Relaxed structures: R-3 Te4O9(0001) on P63/mmc WS2(0001)

1 cell of Te4O9(0001) on 9 of WS2(0001), with [2-1-10] along [11-20]; the film is strained by +2.2% and +2.2% in the plane and −2.4% along its normal. The learned potential PET-MAD placed the film on the substrate, for up to three pairs of terminations. DFT then relaxed up to 6 Å on each side of the interface, with the rest of the substrate held and the rest of the film rigid, and the same atoms of each slab alone.

The interface (72 O, 72 S, 32 Te and 36 W atoms), relaxed in r2SCAN+rVV10:
212
Lattice="9.5022 0 0 -4.7511 8.2292 0 0 0 56" pbc="T T F"
S 1.585 0.913 7.214
S 4.752 0.913 7.214
S 7.92 0.913 7.214
S 0.001 3.656 7.214
S 3.169 3.656 7.214
S 6.336 3.656 7.214
S -1.583 6.399 7.214
S 1.585 6.399 7.214
S 4.752 6.399 7.214
W -0.001 1.827 8.776
W 3.167 1.827 8.776
W 6.334 1.827 8.776
W -1.584 4.57 8.776
W 1.583 4.57 8.776
W 4.751 4.57 8.776
W -3.168 7.314 8.776
W 0 7.314 8.776
W 3.167 7.314 8.776
S 1.584 0.914 10.338
S 4.751 0.914 10.338
S 7.919 0.914 10.338
S 0 3.657 10.338
S 3.168 3.657 10.338
S 6.335 3.657 10.338
S -1.584 6.4 10.338
S 1.584 6.4 10.338
S 4.751 6.4 10.338
S 0 1.829 13.391
S 3.167 1.829 13.391
S 6.335 1.829 13.391
S -1.584 4.572 13.391
S 1.584 4.572 13.391
S 4.751 4.572 13.391
S -3.167 7.315 13.391
S 0 7.315 13.391
S 3.167 7.315 13.391
W 1.584 0.914 14.953
W 4.751 0.914 14.953
W 7.918 0.914 14.953
W 0 3.657 14.953
W 3.167 3.657 14.953
W 6.335 3.657 14.953
W -1.584 6.401 14.953
W 1.584 6.401 14.953
W 4.751 6.401 14.953
S 0 1.829 16.515
S 3.167 1.829 16.515
S 6.335 1.829 16.515
S -1.584 4.572 16.515
S 1.584 4.572 16.515
S 4.751 4.572 16.515
S -3.167 7.315 16.515
S 0 7.315 16.515
S 3.167 7.315 16.515
S 1.584 0.914 19.601
S 4.751 0.914 19.601
S 7.918 0.914 19.601
S 0 3.657 19.601
S 3.167 3.657 19.601
S 6.335 3.657 19.601
S -1.584 6.401 19.601
S 1.584 6.401 19.601
S 4.751 6.401 19.601
W 0 1.829 21.163
W 3.167 1.829 21.163
W 6.335 1.829 21.163
W -1.584 4.572 21.163
W 1.584 4.572 21.163
W 4.751 4.572 21.163
W -3.167 7.315 21.163
W 0 7.315 21.163
W 3.167 7.315 21.163
S 1.584 0.914 22.724
S 4.751 0.914 22.724
S 7.918 0.914 22.724
S 0 3.657 22.724
S 3.167 3.657 22.724
S 6.335 3.657 22.724
S -1.584 6.401 22.724
S 1.584 6.401 22.724
S 4.751 6.401 22.724
S -0.006 1.834 25.795
S 3.161 1.833 25.788
S 6.33 1.829 25.792
S -1.591 4.575 25.786
S 1.579 4.58 25.792
S 4.746 4.575 25.797
S -3.179 7.318 25.791
S -0.009 7.318 25.795
S 3.161 7.318 25.8
W 1.584 0.916 27.355
W 4.742 0.926 27.355
W 7.908 0.918 27.359
W -0.006 3.673 27.352
W 3.156 3.657 27.356
W 6.338 3.655 27.354
W -1.602 6.398 27.352
W 1.579 6.401 27.359
W 4.747 6.407 27.361
S 0 1.844 28.895
S 3.159 1.834 28.92
S 6.327 1.833 28.931
S -1.59 4.576 28.924
S 1.577 4.575 28.931
S 4.752 4.564 28.899
S -3.173 7.32 28.931
S -0.022 7.318 28.894
S 3.16 7.32 28.932
O 3.999 0.638 31.831
O 1.492 1.723 31.827
O 3.685 3.35 31.827
Te -0.493 1.503 32.156
O -0.746 3.408 32.231
O 6.264 4.453 32.227
Te 4.483 5.179 32.153
O -1.088 6.089 32.23
Te 0.435 7.266 32.164
O 5.252 7.128 32.646
O 6.939 1.198 32.655
O 1.731 5.622 32.651
Te 3.057 1.905 32.9
Te -1.692 4.651 33.427
O -0.185 1.105 33.977
O 3.988 5.113 33.975
O 0.621 7.727 33.986
O 2.558 0.428 34.098
O 4.584 2.212 34.101
O 2.026 3.075 34.096
Te 6.277 1.379 34.42
Te 1.907 4.958 34.415
Te -3.764 7.611 34.411
O 7.132 3.244 34.526
O -0.135 4.768 34.528
O -2.574 5.941 34.525
O 8.465 0.593 36.64
O 3.961 6.106 36.632
O 1.487 7.244 36.644
Te -0.203 2.462 36.825
Te 5.173 4.461 36.802
Te -0.549 7.02 36.82
O 4.096 0.696 37.069
O 1.502 1.606 37.05
O 3.572 3.424 37.058
O 6.395 2.813 37.306
O 0.615 4.348 37.316
O -2.597 6.797 37.306
Te 3.059 7.391 37.711
Te 3.058 1.913 38.214
O -0.79 2.499 38.63
O 5.495 4.959 38.605
O -0.282 6.503 38.627
O 6.774 0.379 38.859
O 2.542 5.884 38.867
O 4.612 7.706 38.877
Te 6.662 2.286 39.111
Te 0.937 4.852 39.119
Te -3.189 6.842 39.108
O 2.391 0.487 39.284
O 4.625 2.063 39.286
O 2.159 3.207 39.281
O -0.79 3.363 41.329
O 6.238 4.501 41.341
O -1.037 6.079 41.337
Te 0.422 1.718 41.499
Te 4.202 4.277 41.517
Te -0.203 7.949 41.522
O 1.502 7.092 41.748
O 8.323 0.68 41.756
O 4.095 6.182 41.766
O 1.644 0.07 42.004
O 5.366 1.605 42.013
O 2.154 4.054 42.003
Te -1.692 4.648 42.408
Te 3.058 7.4 42.912
O 0.744 2.216 43.303
O 4.469 3.76 43.325
O -0.79 7.986 43.327
O 7.293 3.141 43.564
O -0.14 4.963 43.575
O -2.728 5.865 43.556
Te 5.688 2.109 43.817
Te 1.562 4.099 43.805
Te -2.84 7.772 43.808
O 6.91 0.464 43.978
O 2.391 5.973 43.981
O 4.625 7.55 43.983
O 3.961 0.638 46.069
O 1.495 1.772 46.066
O 3.713 3.342 46.069
Te -0.547 1.586 46.241
Te 4.568 5.205 46.24
Te 0.395 7.195 46.242
O -0.653 3.484 46.531
O 6.268 4.349 46.523
O -1.198 6.154 46.528
O 6.876 1.43 46.688
O 1.565 5.475 46.689
O -4.031 7.079 46.686
Te 3.055 1.919 47.171
Te -1.695 4.663 47.725
O -0.35 0.948 48.021
O 3.919 5.351 48.021
O 0.846 7.681 48.025
O 2.5 0.455 48.372
O 4.598 2.165 48.377
O 2.062 3.13 48.372
Te 6.366 1.41 48.514
Te 1.839 5.038 48.514
Te -3.791 7.535 48.512
O 7.185 3.212 48.813
O -0.132 4.851 48.818
O -2.64 5.923 48.815

The strained slab of R-3 Te4O9(0001) alone (72 O and 32 Te atoms), relaxed in r2SCAN+rVV10:
104
Lattice="9.5022 0 0 -4.7511 8.2292 0 0 0 30.24" pbc="T T F"
O 3.982 0.636 6.634
O 1.489 1.737 6.634
O 3.69 3.344 6.635
Te -0.486 1.54 6.921
Te 4.508 5.153 6.921
Te 0.388 7.251 6.921
O -0.723 3.435 7.062
O 6.268 4.412 7.064
O -1.134 6.098 7.062
O 6.946 1.23 7.413
O 1.692 5.614 7.414
O 5.273 7.102 7.412
Te 3.053 1.905 7.712
Te -1.696 4.649 8.26
O -0.209 1.082 8.73
O 3.973 5.145 8.731
O 0.648 7.718 8.73
O 2.539 0.427 8.906
O 4.591 2.197 8.906
O 2.03 3.089 8.906
Te 6.295 1.365 9.188
Te 1.9 4.98 9.188
Te -3.786 7.599 9.186
O 7.142 3.23 9.351
O -0.138 4.783 9.354
O -2.592 5.931 9.352
O 8.459 0.598 11.45
O 3.954 6.111 11.442
O 1.481 7.249 11.454
Te -0.21 2.467 11.635
Te 5.166 4.466 11.612
Te -0.556 7.025 11.63
O 4.089 0.7 11.879
O 1.496 1.611 11.86
O 3.565 3.428 11.868
O 6.389 2.818 12.116
O 0.608 4.353 12.126
O -2.603 6.802 12.116
Te 3.052 7.396 12.52
Te 3.051 1.918 13.024
O -0.797 2.504 13.44
O 5.488 4.964 13.415
O -0.289 6.508 13.437
O 6.767 0.384 13.669
O 2.536 5.889 13.677
O 4.605 7.711 13.687
Te 6.656 2.291 13.92
Te 0.93 4.857 13.929
Te -3.196 6.847 13.918
O 2.384 0.492 14.094
O 4.618 2.068 14.095
O 2.152 3.212 14.091
O -0.797 3.368 16.139
O -1.044 6.084 16.147
O 6.232 4.506 16.151
Te 0.415 1.723 16.309
Te 4.195 4.282 16.327
Te -0.21 7.953 16.332
O 8.316 0.685 16.565
O 4.089 6.187 16.576
O 1.496 7.097 16.557
O 1.638 0.075 16.814
O 5.36 1.61 16.823
O 2.148 4.059 16.813
Te -1.699 4.653 17.218
Te 3.051 7.404 17.721
O 0.737 2.221 18.113
O 4.462 3.765 18.134
O -0.797 7.99 18.137
O 7.287 3.146 18.374
O -0.146 4.968 18.384
O -2.735 5.87 18.366
Te 5.682 2.114 18.626
Te 1.556 4.104 18.615
Te -2.846 7.777 18.618
O 6.903 0.469 18.788
O 2.384 5.978 18.791
O 4.618 7.554 18.793
O 3.955 0.643 20.879
O 1.488 1.777 20.876
O 3.706 3.347 20.879
Te 4.562 5.21 21.05
Te -0.554 1.59 21.051
Te 0.388 7.2 21.052
O -0.66 3.489 21.341
O 6.262 4.354 21.333
O -1.204 6.159 21.338
O 6.87 1.435 21.498
O 1.559 5.48 21.499
O -4.037 7.083 21.496
Te 3.048 1.924 21.981
Te -1.702 4.668 22.535
O -0.357 0.953 22.831
O 3.913 5.356 22.831
O 0.839 7.686 22.834
O 2.493 0.46 23.182
O 4.591 2.17 23.187
O 2.055 3.135 23.182
Te 6.359 1.415 23.324
Te 1.832 5.043 23.323
Te -3.798 7.54 23.322
O 7.179 3.217 23.623
O -0.139 4.856 23.627
O -2.646 5.928 23.624
